Relaxed structures: I41/amd Sn(100) on Pnma TiSi(001)

6 cells of Sn(100) on 5 of TiSi(001), with [001] along [100]; the film is strained by +3.6% and +2.0% in the plane and −3.3% along its normal. The learned potential PET-MAD placed the film on the substrate, for up to three pairs of terminations. DFT then relaxed up to 6 Å on each side of the interface, with the rest of the substrate held and the rest of the film rigid, and the same atoms of each slab alone.

The interface (Si50Sn48Ti50), relaxed in r2SCAN+rVV10:
148
Lattice="0 6.4998 0 -18.1347 0 0 0 0 34.56" pbc="T T F"
Si -15.416 0.216 6.516
Si -11.789 0.216 6.516
Si -8.162 0.216 6.516
Si -4.535 0.216 6.516
Si -0.908 0.216 6.516
Ti -17.23 1.908 6.614
Ti -13.604 1.908 6.614
Ti -9.977 1.908 6.614
Ti -6.35 1.908 6.614
Ti -2.723 1.908 6.614
Si -15.417 3.554 7.441
Si -11.79 3.554 7.441
Si -8.163 3.554 7.441
Si -4.536 3.554 7.441
Si -0.909 3.554 7.441
Ti -17.23 5.382 7.676
Ti -13.603 5.382 7.676
Ti -9.976 5.382 7.676
Ti -6.349 5.382 7.676
Ti -2.722 5.382 7.676
Ti -15.416 1.163 8.964
Ti -11.789 1.163 8.964
Ti -8.162 1.163 8.964
Ti -4.535 1.163 8.964
Ti -0.908 1.163 8.964
Si -17.229 2.981 8.998
Si -13.602 2.981 8.998
Si -9.975 2.981 8.998
Si -6.348 2.981 8.998
Si -2.721 2.981 8.998
Ti -15.415 4.403 10.123
Ti -11.788 4.403 10.123
Ti -8.161 4.403 10.123
Ti -4.534 4.403 10.123
Ti -0.907 4.403 10.123
Si -17.229 6.213 10.075
Si -13.602 6.213 10.075
Si -9.975 6.213 10.075
Si -6.348 6.213 10.075
Si -2.721 6.213 10.075
Ti -17.228 2.107 11.411
Ti -13.601 2.107 11.411
Ti -9.974 2.107 11.411
Ti -6.347 2.107 11.411
Ti -2.72 2.107 11.411
Si -15.415 0.286 11.494
Si -11.787 0.286 11.494
Si -8.161 0.286 11.494
Si -4.534 0.286 11.494
Si -0.907 0.286 11.494
Si -15.415 3.536 12.544
Si -11.787 3.536 12.544
Si -8.161 3.536 12.544
Si -4.534 3.536 12.544
Si -0.907 3.536 12.544
Ti -9.975 5.347 12.613
Ti -6.346 5.347 12.612
Ti -17.228 5.353 12.632
Ti -13.603 5.353 12.632
Ti -2.718 5.353 12.632
Ti -15.416 1.136 13.92
Ti -11.79 1.138 13.901
Ti -8.16 1.141 13.888
Ti -4.531 1.139 13.902
Ti -0.905 1.136 13.92
Si -17.228 2.959 13.997
Si -13.6 2.959 14.002
Si -9.975 2.96 13.987
Si -6.346 2.961 13.986
Si -2.721 2.96 14.002
Si -17.228 6.215 15.046
Si -13.615 6.211 15.05
Si -9.975 6.207 15.001
Si -6.346 6.207 15.001
Si -2.706 6.211 15.05
Ti -15.415 4.383 15.14
Ti -11.78 4.406 15.116
Ti -8.16 4.402 15.106
Ti -4.541 4.406 15.119
Ti -0.906 4.382 15.141
Si -11.765 0.293 16.433
Si -8.16 0.273 16.387
Si -4.556 0.293 16.431
Ti -17.228 2.142 16.411
Ti -13.574 2.122 16.42
Ti -9.943 2.124 16.392
Ti -6.378 2.125 16.389
Ti -2.746 2.123 16.418
Si -15.422 0.286 16.537
Si -0.899 0.286 16.536
Si -11.715 3.519 17.54
Si -8.16 3.545 17.532
Si -4.605 3.516 17.546
Ti -17.228 5.237 17.532
Si -15.308 3.515 17.6
Si -1.014 3.515 17.601
Ti -13.494 5.348 17.598
Ti -2.828 5.349 17.597
Ti -9.933 5.387 17.6
Ti -6.386 5.384 17.597
Sn -8.159 1.219 18.999
Sn -11.359 1.218 19.1
Sn -4.962 1.203 19.096
Sn -14.382 1.284 19.268
Sn -1.944 1.28 19.261
Sn -17.232 0.491 19.768
Sn -17.232 3.456 19.763
Sn -11.351 4.658 20.04
Sn -8.165 4.774 19.987
Sn -4.982 4.646 20.051
Sn -14.412 4.712 20.184
Sn -1.92 4.712 20.187
Sn -8.153 2.476 21.974
Sn -14.203 2.54 22.291
Sn -2.131 2.529 22.266
Sn -11.161 2.803 22.486
Sn -5.168 2.868 22.547
Sn -17.229 6.232 22.607
Sn -11.197 6.256 22.638
Sn -5.117 6.33 22.594
Sn -17.237 3.036 22.735
Sn -8.152 6.09 22.684
Sn -14.229 6.107 22.752
Sn -2.095 6.103 22.758
Sn -17.228 1.2 25.385
Sn -11.183 1.2 25.385
Sn -5.138 1.2 25.385
Sn -14.21 1.407 25.387
Sn -8.165 1.407 25.387
Sn -2.12 1.407 25.387
Sn -17.228 4.45 25.385
Sn -11.183 4.45 25.385
Sn -5.138 4.45 25.385
Sn -14.21 4.657 25.387
Sn -8.165 4.657 25.387
Sn -2.12 4.657 25.387
Sn -17.235 2.909 28.047
Sn -11.191 2.909 28.047
Sn -5.146 2.909 28.047
Sn -17.235 6.159 28.047
Sn -11.191 6.159 28.047
Sn -5.146 6.159 28.047
Sn -14.213 2.941 28.052
Sn -8.168 2.941 28.052
Sn -2.123 2.941 28.052
Sn -14.213 6.191 28.052
Sn -8.168 6.191 28.052
Sn -2.123 6.191 28.052

The strained slab of I41/amd Sn(100) alone (Sn48), relaxed in r2SCAN+rVV10:
48
Lattice="0 6.4998 0 -18.1347 0 0 0 0 21.6" pbc="T T F"
Sn -17.251 1.089 6.733
Sn -14.229 1.114 6.738
Sn -11.206 1.093 6.734
Sn -8.184 1.113 6.738
Sn -5.161 1.095 6.733
Sn -2.139 1.114 6.738
Sn -17.251 4.354 6.736
Sn -14.228 4.352 6.735
Sn -11.206 4.35 6.737
Sn -8.183 4.359 6.734
Sn -5.161 4.351 6.737
Sn -2.139 4.353 6.735
Sn -17.248 2.745 9.415
Sn -14.226 2.709 9.422
Sn -11.203 2.745 9.417
Sn -8.181 2.711 9.42
Sn -5.159 2.745 9.417
Sn -2.135 2.709 9.421
Sn -17.248 5.998 9.42
Sn -14.225 5.957 9.418
Sn -11.204 5.998 9.419
Sn -8.181 5.957 9.419
Sn -5.159 5.998 9.419
Sn -2.136 5.956 9.418
Sn -17.246 0.995 12.243
Sn -11.201 0.995 12.243
Sn -5.156 0.995 12.243
Sn -14.228 1.201 12.245
Sn -8.183 1.201 12.245
Sn -2.138 1.201 12.245
Sn -17.246 4.245 12.243
Sn -11.201 4.245 12.243
Sn -5.156 4.245 12.243
Sn -14.228 4.451 12.245
Sn -8.183 4.451 12.245
Sn -2.138 4.451 12.245
Sn -17.253 2.704 14.905
Sn -14.231 2.735 14.911
Sn -11.209 2.704 14.905
Sn -8.186 2.735 14.911
Sn -5.164 2.704 14.905
Sn -2.141 2.735 14.911
Sn -17.253 5.954 14.905
Sn -14.231 5.985 14.911
Sn -11.209 5.954 14.905
Sn -8.186 5.985 14.911
Sn -5.164 5.954 14.905
Sn -2.141 5.985 14.911
